Relaxed surfaces of Ni8Cu2Te9 (P4)

Miller indices refer to the conventional cell with roughly a = 8.5 Å, c = 6.2 Å. A slab's termination, or an adsorbate's site, needn't be the most stable one. Unless it was free, the lattice is the bulk crystal's, which may come from another functional.

A (001) slab (4 Cu, 16 Ni and 18 Te atoms, net moment 0.1 μB), relaxed in r2SCAN with the first 19 atoms held:
38
Lattice="8.2578 0 0 0 8.2578 0 0 0 24.0674" pbc="T T F"
Te 5.83 0.888 5.816
Te 0.888 2.428 5.816
Te 7.37 5.83 5.816
Te 2.428 7.37 5.816
Te 4.129 4.129 6.12
Ni 1.809 0.856 7.424
Ni 7.402 1.809 7.424
Ni 0.856 6.448 7.424
Ni 6.448 7.402 7.424
Cu 4.129 0 7.641
Cu 0 4.129 7.641
Ni 4.927 2.362 7.696
Ni 2.362 3.331 7.696
Ni 5.895 4.927 7.696
Ni 3.331 5.895 7.696
Te 3.142 1.679 9.392
Te 6.579 3.142 9.392
Te 1.679 5.115 9.392
Te 5.115 6.579 9.392
Te 5.813 0.857 12.274
Te 0.857 2.445 12.274
Te 7.4 5.813 12.274
Te 2.445 7.4 12.274
Te 4.129 4.129 12.508
Ni 1.823 0.89 13.876
Ni 7.368 1.823 13.876
Ni 0.89 6.435 13.876
Ni 6.435 7.368 13.876
Ni 4.897 2.368 14.123
Ni 2.368 3.361 14.123
Ni 5.89 4.897 14.123
Ni 3.361 5.89 14.123
Cu 4.129 0 14.165
Cu 0 4.129 14.165
Te 3.129 1.724 15.845
Te 6.533 3.129 15.845
Te 1.724 5.129 15.845
Te 5.129 6.533 15.845

A (001) slab with H added as an adsorbate (4 Cu, 1 H, 16 Ni and 18 Te atoms, net moment 0.1 μB), relaxed in r2SCAN with the first 19 atoms held:
39
Lattice="8.2578 0 0 0 8.2578 0 0 0 24.0674" pbc="T T F"
Te 5.83 0.888 5.816
Te 0.888 2.428 5.816
Te 7.37 5.83 5.816
Te 2.428 7.37 5.816
Te 4.129 4.129 6.12
Ni 1.809 0.856 7.424
Ni 7.402 1.809 7.424
Ni 0.856 6.448 7.424
Ni 6.448 7.402 7.424
Cu 4.129 0 7.641
Cu 0 4.129 7.641
Ni 4.927 2.362 7.696
Ni 2.362 3.331 7.696
Ni 5.895 4.927 7.696
Ni 3.331 5.895 7.696
Te 3.142 1.679 9.392
Te 6.579 3.142 9.392
Te 1.679 5.115 9.392
Te 5.115 6.579 9.392
Te 5.784 0.897 12.161
Te 0.852 2.492 12.157
Te 7.383 5.818 12.159
Te 2.457 7.43 12.155
Te 4.119 4.158 12.278
Ni 1.587 0.821 13.868
Ni 7.459 1.631 13.868
Ni 4.889 2.434 13.937
Ni 2.39 3.388 13.928
Ni 5.845 4.926 13.935
Ni 3.353 5.89 13.925
Ni 0.78 6.693 13.858
Ni 6.644 7.498 13.86
Cu 4.116 0.036 13.964
Cu 8.245 4.152 13.963
H 8.245 0.053 14.163
Te 3.119 1.749 15.643
Te 6.534 3.161 15.648
Te 1.702 5.163 15.631
Te 5.117 6.578 15.64

A (001) slab (4 Cu, 16 Ni and 18 Te atoms, net moment 0.1 μB), relaxed in r2SCAN with the first 19 atoms held:
38
Lattice="8.2578 0 0 0 8.2578 0 0 0 24.0674" pbc="T T F"
Te 3.133 1.712 5.841
Te 6.545 3.133 5.841
Te 1.712 5.125 5.841
Te 5.125 6.545 5.841
Cu 4.129 0 7.531
Cu 0 4.129 7.531
Ni 4.902 2.378 7.556
Ni 2.378 3.356 7.556
Ni 5.88 4.902 7.556
Ni 3.356 5.88 7.556
Ni 1.781 0.858 7.773
Ni 7.4 1.781 7.773
Ni 0.858 6.477 7.773
Ni 6.477 7.4 7.773
Te 4.129 4.129 9.188
Te 5.823 0.874 9.392
Te 0.874 2.435 9.392
Te 7.384 5.823 9.392
Te 2.435 7.384 9.392
Te 3.144 1.69 12.22
Te 6.567 3.142 12.221
Te 1.689 5.116 12.22
Te 5.117 6.567 12.222
Ni 4.922 2.362 13.922
Ni 2.358 3.336 13.92
Ni 5.897 4.921 13.922
Ni 3.335 5.902 13.921
Cu 4.127 0.001 13.965
Cu 8.256 4.128 13.963
Ni 1.819 0.865 14.19
Ni 7.395 1.817 14.191
Ni 0.86 6.435 14.191
Ni 6.437 7.401 14.191
Te 4.123 4.132 15.498
Te 5.827 0.888 15.799
Te 0.881 2.429 15.799
Te 7.369 5.834 15.797
Te 2.421 7.377 15.798

A (001) slab with S added as an adsorbate (4 Cu, 16 Ni, 1 S and 18 Te atoms, net moment 0.6 μB), relaxed in r2SCAN with the first 19 atoms held:
39
Lattice="8.2578 0 0 0 8.2578 0 0 0 24.0674" pbc="T T F"
Te 5.83 0.888 5.816
Te 0.888 2.428 5.816
Te 7.37 5.83 5.816
Te 2.428 7.37 5.816
Te 4.129 4.129 6.12
Ni 1.809 0.856 7.424
Ni 7.402 1.809 7.424
Ni 0.856 6.448 7.424
Ni 6.448 7.402 7.424
Cu 4.129 0 7.641
Cu 0 4.129 7.641
Ni 4.927 2.362 7.696
Ni 2.362 3.331 7.696
Ni 5.895 4.927 7.696
Ni 3.331 5.895 7.696
Te 3.142 1.679 9.392
Te 6.579 3.142 9.392
Te 1.679 5.115 9.392
Te 5.115 6.579 9.392
Te 5.849 0.843 12.208
Te 0.848 2.403 12.208
Te 7.414 5.843 12.207
Te 2.412 7.412 12.209
Te 4.134 4.124 12.284
Ni 1.664 0.817 13.984
Ni 7.439 1.657 13.981
Ni 4.954 2.43 13.958
Ni 2.438 3.302 13.954
Cu 0.003 4.124 13.992
Ni 5.827 4.946 13.957
Ni 3.31 5.82 13.952
Ni 0.823 6.592 13.979
Ni 6.596 7.432 13.979
Cu 4.13 8.255 13.995
S 0 8.251 15.143
Te 3.277 1.757 15.722
Te 6.503 3.271 15.721
Te 1.762 4.978 15.717
Te 4.983 6.494 15.719
